Relaxed structures: P6/mmm YB2(11-20) on P4/nmm BiOF(001)

2 cells of YB2(11-20) on 3 of BiOF(001), with [0001] along [100]; the film is strained by −2.0% and −3.4% in the plane and +0.9% along its normal. The learned potential PET-MAD placed the film on the substrate, for up to three pairs of terminations. DFT then relaxed up to 6 Å on each side of the interface, with the rest of the substrate held and the rest of the film rigid, and the same atoms of each slab alone.

The strained slab of P6/mmm YB2(11-20) alone (28 B and 14 Y atoms), relaxed in r2SCAN+rVV10:
42
Lattice="3.7289 0 0 0 11.1867 0 0 0 24" pbc="T T F"
Y 0.006 5.576 6.766
Y 0.006 11.17 6.766
B 1.87 1.953 7.232
B 1.869 3.607 7.232
B 1.87 7.546 7.233
B 1.869 9.199 7.232
B 1.869 0.88 8.61
B 1.87 4.679 8.611
B 1.869 6.474 8.611
B 1.87 10.272 8.61
Y 0.005 2.78 8.721
Y 0.005 8.373 8.721
Y 0.005 5.576 10.285
Y 0.005 11.17 10.285
B 1.869 1.859 10.376
B 1.87 3.7 10.376
B 1.869 7.453 10.376
B 1.87 9.293 10.376
B 1.869 0.906 12
Y 0.005 2.779 11.999
B 1.87 4.653 11.999
B 1.869 6.499 12
Y 0.005 8.372 11.999
B 1.87 10.246 11.999
B 1.869 1.86 13.621
B 1.868 3.7 13.622
B 1.869 7.453 13.621
B 1.868 9.294 13.622
Y 0.006 5.576 13.705
Y 0.006 11.17 13.705
Y 0.006 2.78 15.28
Y 0.006 8.373 15.28
B 1.869 0.875 15.388
B 1.867 4.682 15.386
B 1.869 6.469 15.388
B 1.867 10.275 15.386
B 1.871 1.944 16.77
B 1.87 3.615 16.77
B 1.871 7.537 16.77
B 1.87 9.208 16.77
Y 0.01 5.577 17.237
Y 0.01 11.17 17.237
